Relaxed point defects in PbCaTe2 (R-3m)

Each is one defect in a periodic cell, named by the atoms that it adds and removes. Nearby atoms may have rearranged, and its site needn't be the most stable one. Unless it was free, the lattice is the bulk crystal's, which may come from another functional.

One interstitial H atom (Ca12HPb12Te24, charge +1), loosely relaxed in r2SCAN+rVV10:
49
Lattice="-9.0805 2.6213 -7.4789 -2.2701 -9.1746 -7.4789 -11.3506 1.3107 7.4789" pbc="T T T"
Pb -11.361 -6.551 -14.928
Ca -11.349 -3.889 -11.245
Te -11.348 -6.602 -9.469
Te -6.775 -6.556 -9.384
Te -13.6 -2.637 -9.377
Te -9.088 -2.642 -9.379
Pb -18.203 -5.244 -7.475
Pb -11.373 -1.33 -7.467
Pb -13.76 -5.212 -7.366
Pb -8.934 -5.205 -7.369
Te -11.355 -3.947 -5.551
Te -13.681 -0.031 -5.562
Te -9.086 -7.872 -5.539
Te -4.547 -7.87 -5.52
Te -20.437 -3.935 -5.518
Te -15.891 -3.94 -5.529
Te -6.814 -3.933 -5.532
Te -9.084 0.047 -5.457
Ca -11.515 1.277 -3.773
Ca -6.653 1.28 -3.765
Ca -15.865 -6.577 -3.716
Ca -11.352 -6.561 -3.735
Ca -6.813 -6.565 -3.715
Ca -18.177 -2.625 -3.705
Ca -13.611 -2.632 -3.717
Ca -9.096 -2.632 -3.723
Ca -4.517 -2.626 -3.705
Ca -15.912 1.306 -3.718
H -9.085 1.483 -3.395
Te -13.613 -5.255 -1.91
Te -9.089 -5.257 -1.926
Te -15.907 -1.318 -1.905
Te -11.337 -1.311 -1.923
Te -6.806 -1.317 -1.927
Te -2.261 -1.325 -1.9
Te -18.17 2.618 -1.905
Te -13.647 2.622 -1.897
Pb -15.849 -3.948 0.015
Pb -11.355 -3.943 0.003
Pb -6.836 -3.933 -0.031
Pb -18.138 0.01 -0.014
Pb -13.596 -0.019 -0.004
Pb -4.539 -0.013 0.013
Pb -9.071 -0.082 0.071
Te -13.617 -2.605 1.941
Te -9.089 -2.636 1.948
Te -15.847 1.28 1.917
Te -11.345 1.295 1.933
Ca -11.353 -1.321 3.767

One interstitial H atom (Ca23HPb23Te46, charge -1), relaxed in r2SCAN+rVV10:
93
Lattice="0 2.6213 14.9578 13.6207 -2.6213 7.4789 11.3506 11.7959 0" pbc="T T T"
Pb 0.032 0.014 0.048
Te 2.295 1.327 1.96
Te 9.099 5.188 1.95
Te 11.353 9.168 1.954
Ca 6.758 -1.289 3.721
Ca 4.561 2.638 3.719
Ca 9.094 2.56 3.721
Ca 6.804 6.526 3.718
Ca 11.37 6.529 3.73
Ca 13.601 10.486 3.762
Te 9.121 -0.074 5.493
Te 4.558 -0.006 5.526
Te 6.824 3.907 5.538
Te 11.354 3.901 5.539
Te 9.079 7.82 5.519
Te 13.669 7.819 5.519
Te 18.212 7.861 5.501
Te 11.322 11.791 5.594
Pb 2.31 1.3 7.433
Pb 6.858 1.269 7.448
Pb 11.351 1.257 7.434
Pb 15.863 1.276 7.44
Pb 18.181 5.263 7.432
Pb 11.396 9.119 7.427
Pb 4.532 5.221 7.462
Pb 9.087 5.225 7.472
Pb 13.634 5.216 7.471
Pb 15.905 9.173 7.465
Pb 20.388 9.18 7.518
Te 9.087 10.232 9.281
Te 11.346 -1.31 9.433
Te 4.578 2.611 9.376
Te 9.099 2.592 9.396
Te 13.617 2.586 9.388
Te 18.16 2.628 9.362
Te 6.803 6.523 9.388
Te 11.366 6.505 9.391
Te 20.419 6.545 9.43
Te 15.895 6.564 9.382
Te 13.564 10.513 9.384
Te 18.133 10.505 9.441
Ca 11.06 11.961 11.077
Ca 13.606 -0.018 11.248
Ca 6.816 3.917 11.19
Ca 11.364 3.888 11.227
Ca 15.875 3.927 11.17
Ca 2.336 3.963 11.223
Ca 9.079 7.815 11.218
Ca 13.584 7.893 11.177
Ca 18.162 7.872 11.231
Ca 22.691 7.863 11.245
Ca 15.831 11.805 11.199
Ca 9.083 -0.009 11.253
Te 6.769 1.317 13
Te 15.898 1.317 12.985
Te 9.081 5.242 12.995
Te 18.124 5.208 12.98
Te 4.566 5.259 13.023
Te 13.627 5.285 12.985
Te 6.836 9.239 12.978
Te 11.311 9.217 12.986
Te 15.835 9.169 12.986
Te 13.544 13.101 12.985
Te 11.349 1.277 13.078
Te 20.436 9.177 13.07
Pb 4.503 2.606 14.932
Pb 9.059 2.662 14.92
Pb 13.638 2.682 14.906
Pb 11.359 6.545 14.933
Pb 20.395 6.506 14.898
Pb 6.822 6.598 14.927
Pb 13.572 10.493 14.918
Pb 18.093 10.479 14.907
Pb 15.929 6.58 14.958
Pb 9.082 10.439 15.003
Pb 22.705 10.479 15.269
Te 13.844 0.133 16.775
Te 6.793 3.96 16.847
Te 20.216 11.909 16.77
Te 11.357 3.865 16.873
Te 15.924 3.965 16.871
Te 13.633 7.855 16.866
Te 18.233 7.898 16.877
Te 15.845 11.798 16.861
H 22.709 10.482 17.838
Ca 11.353 0.962 18.559
Ca 20.729 9.346 18.568
Ca 13.613 5.207 18.673
Ca 18.192 5.274 18.681
Ca 15.937 9.165 18.666
Te 13.589 2.56 20.456
Te 15.896 6.535 20.486
Te 22.699 10.475 20.784

One interstitial H atom (Ca23HPb23Te46, atomic moments summing to 0.5 μB), relaxed in r2SCAN+rVV10:
93
Lattice="0 2.6213 14.9578 13.6207 -2.6213 7.4789 11.3506 11.7959 0" pbc="T T T"
Pb 0.044 0.027 0.043
Te 2.285 1.323 1.926
Te 9.087 5.218 1.927
Te 11.363 9.169 1.93
Ca 4.557 2.633 3.723
Ca 9.09 2.589 3.727
Ca 6.804 6.543 3.726
Ca 11.362 6.541 3.729
Ca 13.627 10.482 3.73
Te 4.551 -0.002 5.526
Te 9.094 -0.035 5.526
Te 6.821 3.924 5.537
Te 11.353 3.917 5.535
Te 9.082 7.849 5.525
Te 13.636 7.851 5.529
Te 18.182 7.867 5.525
Te 11.345 11.795 5.537
Pb 2.291 1.312 7.444
Pb 15.886 1.311 7.445
Pb 11.368 9.161 7.446
Pb 6.826 1.307 7.456
Pb 11.352 1.296 7.454
Pb 4.541 5.237 7.462
Pb 9.088 5.241 7.463
Pb 13.626 5.237 7.461
Pb 18.164 5.251 7.451
Pb 15.888 9.176 7.459
Pb 20.376 9.196 7.523
Te 9.086 10.435 9.334
Te 11.351 -1.302 9.411
Te 4.554 2.621 9.385
Te 9.09 2.621 9.388
Te 13.624 2.619 9.384
Te 18.165 2.624 9.376
Te 20.421 6.546 9.408
Te 6.815 6.552 9.387
Te 11.357 6.55 9.387
Te 15.891 6.563 9.384
Te 13.601 10.505 9.391
Te 18.147 10.496 9.413
Ca 9.082 0.009 11.215
Ca 13.619 0.007 11.211
Ca 2.282 3.937 11.198
Ca 6.815 3.933 11.196
Ca 11.359 3.932 11.202
Ca 15.889 3.935 11.188
Ca 9.081 7.863 11.2
Ca 13.607 7.881 11.195
Ca 18.153 7.86 11.21
Ca 22.699 7.859 11.206
Ca 15.861 11.808 11.209
Ca 11.253 11.855 11.165
Te 6.794 1.315 13.005
Te 11.352 1.315 13.022
Te 15.897 1.317 13
Te 4.542 5.245 13.009
Te 9.084 5.249 13.005
Te 18.146 5.232 13.008
Te 13.627 5.26 13.006
Te 6.821 9.204 13.004
Te 11.331 9.196 13.008
Te 15.874 9.174 13.006
Te 20.428 9.173 13.016
Te 13.582 13.108 13.007
Pb 4.535 2.617 14.929
Pb 9.074 2.643 14.927
Pb 13.635 2.648 14.926
Pb 11.362 6.548 14.936
Pb 20.422 6.537 14.924
Pb 6.808 6.566 14.926
Pb 13.608 10.485 14.935
Pb 18.142 10.484 14.926
Pb 22.705 10.487 14.948
Pb 15.906 6.565 14.952
Pb 9.081 10.427 15.002
Te 13.678 0.034 16.811
Te 20.39 11.826 16.815
Te 6.809 3.944 16.857
Te 11.358 3.905 16.87
Te 15.908 3.942 16.868
Te 13.629 7.862 16.87
Te 18.199 7.882 16.875
Te 15.888 11.801 16.861
H 22.734 10.503 18.352
Ca 11.356 1.195 18.645
Ca 20.532 9.237 18.647
Ca 6.807 1.315 18.67
Ca 13.621 5.227 18.677
Ca 18.176 5.256 18.681
Ca 15.912 9.175 18.673
Te 13.606 2.592 20.481
Te 15.892 6.55 20.487
Te 22.693 10.48 20.654
